Relaxed structures: amorphous Ge31Ga22Te47

A learned potential made each cell by melting and quenching, and DFT then relaxed it at 0 K.

A cell of the glass, with its volume free (22 Ga, 31 Ge and 47 Te atoms), relaxed in r2SCAN+rVV10:
100
Lattice="14.5172 0 0 0 14.5172 0 0 0 14.5172" pbc="T T T"
Te 10.51 0.092 0.286
Ge 11.609 10.284 0.324
Te 4.126 10.314 0.375
Ge 4.382 7.718 1.148
Te 13.713 2.276 1.45
Ge 5.554 3.453 1.429
Te 14.04 9.543 1.375
Ga 10.708 12.286 1.618
Ge 5.502 12.471 1.561
Ga 1.842 1.983 1.701
Te 7.085 7.671 1.838
Ge 0.161 12.087 1.823
Te 3.055 4.327 1.946
Ga 11.71 5.705 2.052
Te 8.23 11.616 2.325
Te 6.433 1.185 2.452
Ge 10.831 3.427 2.585
Ge 2.513 12.522 2.741
Ga 6.782 5.218 2.761
Te 10.7 8.05 2.976
Ge 12.654 12.85 3.047
Te 14.272 5.418 3.058
Ga 13.646 0.541 3.621
Te 1.807 0.451 3.821
Ge 12.986 8.94 3.789
Te 2.585 7.977 4.11
Te 8.894 4.428 4.173
Te 9.912 0.364 4.442
Ga 7.819 2.044 4.509
Ga 12.384 3.943 4.513
Ga 3.23 5.36 4.481
Ga 0.121 7.378 4.747
Ga 8.432 12.724 4.699
Te 5.557 10.275 4.798
Te 5.683 5.623 5.089
Te 1.501 11.726 5.128
Te 12.592 11.221 5.192
Ge 4.686 0.262 5.38
Ge 6.202 12.796 5.718
Ga 3.159 9.951 5.844
Te 13.347 1.789 5.935
Ge 9.981 11.208 5.909
Te 9.112 8.742 6.029
Te 1.711 3.913 6.092
Te 12.093 5.781 6.4
Ga 11.065 0.825 6.837
Te 6.715 1.382 6.8
Ge 0.224 6.049 6.787
Ge 6.85 9.601 7.017
Te 3.158 14.464 7.597
Ge 5.559 3.83 7.817
Te 9.878 2.803 8.042
Ga 3.374 2.653 8.177
Te 13.301 8.953 8.314
Te 6.781 12.145 8.251
Te 8.318 6.059 8.414
Te 3.986 6.386 8.527
Te 3.071 10.064 8.501
Te 10.378 11.407 8.508
Ge 6.3 7.689 8.574
Te 14.276 13.2 8.557
Ge 11.612 13.672 8.611
Ga 4.244 12.473 9.007
Ge 14.305 6.658 9.147
Ga 0.502 10.637 9.289
Te 12.449 4.811 9.465
Ge 6.061 3.205 10.181
Ge 7.034 0.914 10.429
Te 1.792 2.533 10.38
Ge 9.339 1.881 10.457
Te 6.819 9.189 10.645
Ga 0.693 0.039 10.745
Ge 7.579 5.093 10.731
Ge 10.981 0.108 10.808
Ga 3.391 5.792 11.045
Te 10.675 8.099 11.246
Ge 4.064 3.474 11.539
Te 0.98 6.59 11.461
Te 13.06 1.468 11.68
Ge 11.484 5.65 11.698
Te 4.308 12.605 11.745
Ge 9.553 4.069 11.78
Te 1.174 10.198 11.803
Ge 4.051 9.834 12.115
Ge 7.183 7.079 12.162
Ga 1.561 12.799 12.206
Te 12.559 11.51 12.645
Ga 10.393 13.107 12.621
Te 8.352 11.525 12.774
Te 7.013 1.077 13.15
Te 4.83 6.482 13.221
Ge 4.774 2.45 13.734
Ga 6.395 13.063 13.752
Ge 10.669 8.163 13.881
Te 12.638 6.431 14.133
Ge 14.434 12.958 14.061
Ga 13.077 0.439 14.182
Ga 8.531 6.959 14.226
Te 2.988 0.617 14.333
Te 8.808 4.304 14.296

A cell of the glass, with its volume free (22 Ga, 31 Ge and 47 Te atoms), relaxed in r2SCAN+rVV10:
100
Lattice="14.5492 0 0 0 14.5492 0 0 0 14.5492" pbc="T T T"
Te 8.481 7.892 0.109
Ge 10.942 12.043 0.114
Te 9.584 3.489 0.177
Te 0.303 9.548 0.591
Te 3.83 13.211 0.918
Ge 13.654 1.057 1.14
Te 5.227 2.624 1.237
Ga 9.593 5.81 1.311
Ga 4.843 10.833 1.345
Te 11.121 14.486 1.291
Ge 6.317 6.987 1.38
Ga 5.945 0.074 1.627
Te 12.031 6.455 1.759
Ge 0.776 13.843 1.844
Te 7.375 10.836 1.928
Ga 7.78 2.982 1.997
Te 10.907 10.246 1.986
Ga 13.412 10.476 2.539
Te 13.804 3.405 2.576
Te 2.642 6.178 2.561
Ga 1.41 8.458 2.634
Te 7.604 5.417 3.112
Te 2.478 0.838 3.222
Ge 4.736 7.591 3.402
Te 3.526 9.976 3.505
Ga 11.393 13.344 3.74
Te 13.987 12.707 3.882
Ga 8.32 1.834 4.073
Ga 11.867 6.969 4.224
Te 6.556 14.377 4.178
Ga 7.682 11.892 4.385
Ge 1.007 2.53 4.466
Te 14.015 8.726 4.525
Ge 4.298 4.261 4.634
Ga 12.347 3.03 4.761
Te 10.672 1.09 5.036
Te 9.456 7.828 4.976
Ge 9.98 11.878 5.162
Ge 5.037 6.426 5.737
Ge 2.088 4.378 5.798
Ge 8.053 3.43 6.018
Te 13.978 1.195 6.149
Te 12.369 5.192 6.076
Ge 0.866 6.595 6.073
Ge 11.066 9.748 6.137
Te 6.274 10.586 6.118
Te 5.501 2.749 6.56
Ga 8.844 5.845 6.752
Te 3.105 7.873 6.814
Te 9.335 13.258 7.322
Te 2.504 13.909 7.403
Te 13.518 10.972 7.569
Ge 6.626 6.33 7.775
Ge 1.08 1.476 8.218
Ge 1.848 3.828 8.236
Te 9.115 2.382 8.281
Ge 7.652 11.409 8.298
Te 9.74 9.434 8.45
Te 14.241 7.369 8.606
Ge 5.715 4.207 8.752
Ga 0.516 12.621 8.8
Ge 9.957 4.888 8.908
Te 12.398 3.567 9.329
Te 5.796 8.099 9.501
Ga 11.762 10.727 9.537
Ge 0.072 4.945 9.604
Ge 3.172 7.205 9.63
Ga 3.982 13.94 9.62
Te 6.534 14.477 9.685
Ge 3.559 4.602 9.835
Te 13.916 0.234 9.886
Te 3.979 11.223 9.929
Ge 7.076 2.528 10.027
Ge 1.41 11.232 10.644
Ge 0.352 8.933 10.787
Te 11.294 12.93 10.826
Te 8.79 5.706 11.113
Ge 3.3 0.559 11.64
Te 10.107 1.49 11.775
Te 12.482 9.276 11.785
Ge 3.641 3.026 11.864
Te 7.895 10.79 11.886
Ga 12.163 3.054 11.994
Ge 0.877 0.211 12.112
Ga 0.242 5.383 12.055
Ga 8.271 3.349 12.212
Ga 5.373 11.484 12.227
Te 1.76 7.465 12.411
Ge 6.635 8.078 12.471
Ga 12.554 11.756 12.787
Te 12.36 5.475 12.878
Ga 4.929 13.729 13.018
Te 0.721 12.288 13.077
Ge 5.817 3.39 13.249
Ge 14.049 1.902 13.299
Te 1.592 3.624 13.604
Te 4.414 9.481 13.693
Te 5.015 5.857 13.856
Te 7.403 14.458 13.977
Ga 8.449 11.996 14.184

A cell of the glass, with its volume free (22 Ga, 31 Ge and 47 Te atoms), relaxed in r2SCAN+rVV10:
100
Lattice="14.3956 0 0 0 14.3956 0 0 0 14.3956" pbc="T T T"
Te 0.216 13.839 0.107
Te 10.28 4.587 0.268
Ge 12.128 7.952 0.535
Ge 10.375 12.833 0.702
Ge 9.879 9.141 0.825
Ge 2.9 10.307 0.802
Te 4.335 5.28 0.931
Te 14.2 4.007 1.113
Te 10.893 1.034 1.297
Ge 8.515 7.14 1.437
Ge 6.226 8.309 1.789
Ga 6.074 2.363 2.04
Te 6.854 10.91 2.003
Ga 4.349 13.756 1.972
Te 1.886 7.903 2.058
Te 3.477 1.86 2.379
Ge 9.603 11.062 2.539
Ga 0.329 13.312 2.749
Te 6.908 14.306 2.78
Ge 4.28 7.551 3.222
Te 12.908 11.537 3.152
Ge 9.849 6.134 3.441
Te 12.045 7.9 3.387
Te 2.733 12.26 3.426
Te 7.009 4.298 3.529
Te 10.742 3.718 3.862
Te 14.365 1.235 3.955
Ga 0.179 7.691 4.095
Ge 4.907 5.463 4.532
Te 0.658 5.131 4.591
Te 10.207 0.008 4.889
Ge 3.747 1.314 4.995
Te 8.646 9.688 5.071
Ga 6.057 0.372 5.25
Te 4.669 9.136 5.292
Ge 8.76 7.102 5.54
Ge 12.299 5.005 5.564
Ga 12.595 0.531 5.714
Ga 12.819 11.011 5.699
Ge 1.844 14.157 5.679
Te 0.721 9.586 5.841
Ge 3.839 3.664 5.859
Ge 6.241 7.13 5.865
Te 7.529 2.179 6.626
Ge 10.559 10.623 6.573
Te 6.785 12.624 6.764
Ge 1.809 4.641 6.888
Ga 9.564 12.871 6.897
Te 12.367 2.751 7.185
Te 3.261 12.156 7.457
Te 13.22 12.95 7.538
Ge 5.478 3.459 7.63
Ge 9.157 7.365 8.002
Ga 0.47 8.141 7.995
Te 1.698 1.128 8.33
Ge 0.241 3.337 8.327
Te 12.73 6.711 8.29
Te 2.7 6.764 8.302
Ga 7.286 0.225 8.421
Te 6.491 7.743 8.456
Ge 10.328 9.519 8.717
Te 9.251 4.803 8.877
Ga 1.024 12.093 8.869
Ga 6.589 5.131 9.04
Te 9.801 0.06 9.142
Ga 4.028 2.213 9.137
Ga 4.038 12.778 9.872
Ge 13.77 4.989 9.983
Te 8.304 10.594 10.004
Te 0.444 9.734 10.073
Ga 12.176 9.778 10.327
Te 5.587 0.453 10.414
Ga 1.617 5.642 10.566
Ge 3.21 3.792 10.807
Te 4.564 10.465 10.912
Ga 9.654 12.58 10.989
Te 1.734 13.438 11.093
Te 5.259 5.446 11.311
Te 12.269 12.309 11.308
Ga 9.861 5.604 11.455
Ge 12.146 4.6 11.81
Te 12.543 2.004 11.879
Te 11.117 8.047 12.035
Ge 2.744 11.381 12.7
Te 2.637 2.385 12.872
Te 1.36 6.845 12.886
Ge 8.64 8.797 13.018
Te 8.593 13.393 13.209
Ge 9.679 2.124 13.444
Ge 8.37 6.096 13.466
Ge 6.541 10.954 13.589
Ga 6.315 4.747 13.655
Ga 13.184 5.821 13.768
Te 4.594 13.102 13.814
Te 6.789 2.198 13.939
Te 4.824 8.722 13.946
Ge 12.558 12.11 13.973
Ga 2.093 4.594 14.122
Te 13.922 9.851 14.245
Ga 13.179 1.767 14.393

A cell of the glass, with its volume free (22 Ga, 31 Ge and 47 Te atoms), relaxed in r2SCAN+rVV10:
100
Lattice="14.5038 0 0 0 14.5038 0 0 0 14.5038" pbc="T T T"
Ge 0.458 6.116 0.051
Ga 12.081 10.111 0.391
Te 10.273 12.03 0.502
Ge 10.177 1.549 0.677
Te 12.254 3.36 0.671
Te 11.699 7.511 0.783
Ge 7.855 6.137 0.899
Te 2.422 4.456 1.082
Ga 1.478 2.059 1.332
Ge 5.835 4.763 1.3
Ga 5.857 10.6 1.556
Ga 5.554 0.494 1.966
Te 14.152 10.54 2.008
Ge 13.628 14.021 2.017
Ga 2.913 7.783 2.161
Ge 11.17 13.917 2.181
Ge 13.784 1.924 2.325
Te 7.542 8.608 2.253
Ge 6.618 2.699 2.566
Ge 9.121 2.828 2.567
Te 2.96 0.344 2.667
Te 3.458 10.325 2.692
Te 6.941 12.779 2.742
Ge 9.217 5.264 2.755
Ge 4.584 6.131 2.954
Ga 11.354 6.364 3.206
Te 0.872 6.653 3.48
Ge 10.025 10.483 3.594
Ge 0.899 13.024 3.682
Ga 14.101 8.822 4.097
Ge 6.353 7.219 4.247
Ge 12.81 2.765 4.416
Ge 13.128 5.201 4.46
Te 11.508 12.621 4.53
Te 10.277 2.063 4.75
Te 11.538 8.506 4.815
Ge 7.984 5.438 4.883
Ge 3.99 4.891 5.037
Te 6.236 3.318 5.098
Te 2.141 3.07 5.171
Ga 3.306 9.925 5.329
Ga 6.765 12.244 5.418
Te 8.375 10.108 5.809
Te 0.828 9.965 6.067
Te 0.692 14.18 6.336
Te 5.184 8.308 6.422
Te 4.275 12.174 6.373
Te 7.534 14.447 6.446
Ga 13.327 1.514 6.471
Ga 9.9 13.495 6.566
Ge 12.09 5.433 6.692
Ge 9.52 5.252 6.867
Ge 10.321 11.203 7.308
Ge 4.669 5.776 7.361
Ga 1.354 3.865 7.499
Ge 12.628 10.347 7.796
Ga 13.373 12.811 7.941
Te 11.501 0.335 8.036
Te 8.783 3.077 8.086
Te 13.345 3.576 8.196
Te 8.504 7.268 8.25
Te 2.165 6.277 8.356
Te 12.9 7.212 8.444
Ga 4.422 11.415 8.994
Te 2.223 2.345 9.473
Ga 10.647 7.803 9.605
Ge 7.714 4.787 9.834
Te 6.848 10.774 9.824
Te 2.336 10.128 9.882
Te 10.72 10.49 9.905
Te 4.237 13.732 10.336
Te 14.399 13.735 10.366
Te 5.774 2.95 10.597
Ge 2.412 4.67 10.566
Te 5.408 7.11 10.653
Ga 2.049 12.373 11.13
Te 11.592 2.071 11.253
Ge 9.63 3.974 11.354
Te 8.517 14.201 11.372
Te 10.973 6.228 11.835
Ge 4.517 4.981 11.933
Te 0.114 5.284 11.877
Ga 6.565 9.074 11.867
Ga 6.203 12.678 11.937
Ge 12.694 12.688 12.194
Ga 7.071 1.653 12.494
Te 13.37 9.936 12.524
Ga 13.502 3.001 12.813
Te 8.847 9.511 12.989
Ge 10.743 14.39 13.041
Te 1.04 1.368 13.246
Te 5.098 10.655 13.481
Te 8.537 3.424 13.748
Te 5.313 0.271 13.848
Ga 9.471 7.176 13.823
Te 2.052 12.362 13.856
Ge 4.46 3.623 14.041
Te 2.502 7.896 13.967
Ge 14.208 13.665 14.084
Ga 0.911 9.989 14.188

A cell of the glass, with its volume free (22 Ga, 31 Ge and 47 Te atoms), relaxed in r2SCAN+rVV10:
100
Lattice="14.4507 0 0 0 14.4507 0 0 0 14.4507" pbc="T T T"
Te 10.415 6.345 0.017
Te 3.231 6.756 0.12
Te 6.916 3.649 0.192
Ga 3.567 12.522 0.246
Ga 1.718 4.735 0.488
Te 11.99 3.343 0.9
Ge 11.933 12.352 0.85
Ge 7.67 13.888 1.21
Ge 8.239 5.79 1.308
Ga 13.67 13.998 1.291
Ge 6.717 7.738 1.39
Te 4.38 10.345 1.458
Te 2.909 2.703 1.793
Ge 8.019 1.872 1.902
Te 1.753 13.497 1.949
Ge 8.026 9.86 2.092
Ga 4.682 6.576 2.291
Te 0.083 9.228 2.276
Ge 13.253 1.618 2.542
Te 0.209 5.446 2.517
Ga 10.039 3.051 2.749
Ge 12.393 10.76 2.691
Ge 7.186 12.147 2.96
Te 10.44 8.936 3.113
Ge 4.628 4.205 3.254
Ge 0.682 3.052 3.364
Te 4.998 0.267 3.516
Ga 1.214 11.37 3.455
Ge 6.444 2.505 3.707
Te 8.876 5.173 3.736
Ge 3.542 10.567 3.976
Te 3.282 7.892 4.202
Te 9.227 12.977 4.356
Te 11.427 1.538 4.477
Te 13.443 12.207 4.648
Ge 5.716 11.479 4.843
Te 12.771 5.486 5.333
Ge 3.673 4.089 5.508
Te 6.894 9.189 5.496
Ga 9.541 9.303 5.572
Ge 1.534 2.873 5.736
Ga 4.329 0.433 6.011
Te 1.69 0.079 6.067
Ge 7.194 2.14 6.07
Ga 7.848 14.207 6.212
Ga 3.757 6.393 6.41
Ga 11.909 3.318 6.507
Ge 4.934 2.616 6.998
Te 9.629 7.012 7.031
Ge 13.161 9.58 7.046
Te 5.721 12.836 7.116
Te 9.153 3.574 7.193
Ge 12.248 7.178 7.244
Te 1.345 7.211 7.308
Te 10.705 10.723 7.412
Ga 12.717 13.663 7.432
Te 2.682 10.982 7.599
Te 6.018 6.419 7.706
Ge 13.175 1.813 8.116
Ge 0.966 3.009 8.166
Ge 6.35 9.145 8.238
Te 9.67 14.038 8.156
Ga 2.121 13.366 8.598
Ga 8.888 9.002 8.735
Ge 3.449 2.481 8.987
Ge 0.779 5.321 9.019
Ga 9.513 1.965 9.237
Ga 1.765 9.106 9.165
Te 12.633 5.789 9.496
Te 13.756 9.908 9.686
Te 14.348 13.744 9.86
Te 3.969 0.151 9.99
Te 11.877 2.544 10.392
Ga 5.852 6.43 10.552
Te 6.931 11.549 10.582
Ga 8.611 13.482 10.65
Te 8.531 5.101 10.852
Te 7.603 1.483 10.975
Te 4.286 4.125 10.952
Ge 2.088 5.606 11.087
Ga 12.661 7.949 11.069
Te 10.188 8.963 11.082
Te 2.907 8.103 11.285
Te 11.04 12.847 11.424
Ge 11.762 0.744 12.336
Te 2.788 11.773 12.31
Ga 0.372 12.727 12.261
Ga 8.914 7.107 12.484
Te 0.772 3.939 12.6
Ga 8.855 3.228 12.74
Ge 6.249 11.068 13.144
Te 6.459 7.858 13.172
Te 14.241 0.653 13.367
Te 13.591 7.269 13.363
Te 13.145 10.952 13.362
Te 5.703 13.935 13.867
Ge 0.877 9.275 14.035
Ge 10.228 1.635 14.115
Te 8.823 10.575 14.11
Ge 9.713 13.16 14.258

A cell of the glass, with its volume free (22 Ga, 31 Ge and 47 Te atoms), relaxed in r2SCAN+rVV10:
100
Lattice="14.4382 0 0 0 14.4382 0 0 0 14.4382" pbc="T T T"
Ge 5.216 5.887 0.341
Te 2.054 11.663 0.329
Ga 3.269 2.523 0.37
Ge 1.084 7.435 0.393
Ga 11.939 10.343 0.435
Te 6.094 11.707 0.733
Te 9.55 10.623 1.165
Te 4.59 0.545 1.501
Te 10.31 6.158 1.489
Ga 11.917 1.135 1.862
Te 14.001 14.043 2.058
Te 2.105 3.961 2.224
Ga 12.879 5.72 2.234
Te 13.907 9.864 2.17
Te 9.625 0.215 2.566
Te 7.559 3.127 2.727
Ge 5.784 5.182 2.711
Te 3.121 7.693 3.149
Ge 10.275 12.19 3.184
Ga 5.43 11.245 3.331
Ga 12.772 12.091 3.308
Ge 2.611 0.393 3.463
Te 12.229 3.352 3.481
Ge 9.78 4.482 3.473
Te 7.271 7.129 3.619
Te 2.827 12.047 3.692
Ge 13.077 7.769 3.758
Ga 5.35 8.884 3.867
Ge 3.97 4.099 4.035
Te 10.653 8.802 4.14
Te 6.704 13.045 4.657
Ge 4.337 1.793 4.988
Ge 8.777 11.434 5.064
Ga 6.802 2.32 5.322
Ge 3.31 6.17 5.35
Te 0.757 5.241 5.736
Ga 9.277 5.529 5.722
Te 13.538 11.328 5.751
Ge 14.267 7.831 6.009
Ge 1.969 11.025 6.07
Te 13.936 0.871 6.257
Te 9.177 1.49 6.259
Ge 10.106 7.707 6.446
Ga 9.809 13.234 6.434
Ge 2.549 8.38 6.534
Te 5.121 9.398 6.508
Te 6.953 4.809 6.681
Te 11.607 4.436 7.026
Ge 12.317 13.379 6.967
Ge 12.285 7.004 7.312
Te 3.319 2.204 7.518
Te 3.413 12.849 7.54
Ga 1.486 0.248 7.791
Ga 1.692 4.277 8.049
Te 8.836 9.505 7.986
Ga 6.274 8.434 8.674
Te 8.154 12.951 8.746
Ga 8.508 1.065 8.81
Te 0.12 10.408 8.936
Ge 7.971 4.326 9.085
Ge 2.575 7.983 9.065
Ga 10.445 4.006 9.328
Te 3.77 5.604 9.32
Ga 12.831 12.679 9.274
Ge 12.638 7.352 9.702
Te 6.565 2.335 9.943
Te 10.901 1.46 9.954
Te 0.083 3.677 9.95
Ge 4.364 9.464 9.961
Ga 3.727 11.872 10.045
Te 0.321 14.313 10.208
Ge 0.443 8.141 10.349
Te 7.109 6.51 10.42
Ge 9.042 8.507 10.507
Ge 1.388 11.957 10.68
Ge 11.403 9.246 10.84
Ge 2.323 2.547 11.019
Ge 11.397 11.746 11.043
Te 11.239 5.665 11.145
Ga 9.083 12.557 11.229
Te 7.447 10.435 11.491
Te 4.932 13.639 11.546
Ge 3.127 4.764 11.877
Ga 9.909 1.615 12.451
Te 3.799 9.096 12.559
Te 8.72 3.913 12.781
Ge 0.274 8.7 12.783
Ge 0.488 11.188 12.792
Te 12.093 8.313 13.222
Te 8.578 14.045 13.249
Te 1.479 1.497 13.295
Te 5.201 3.665 13.278
Te 12.641 12.442 13.322
Ge 3.137 6.69 13.55
Ga 6.174 9.563 13.698
Te 12.169 2.1 13.822
Ga 11.002 4.457 13.958
Ga 4.082 13.1 13.967
Te 7.307 7.308 14.103
Te 14.03 5.221 14.359
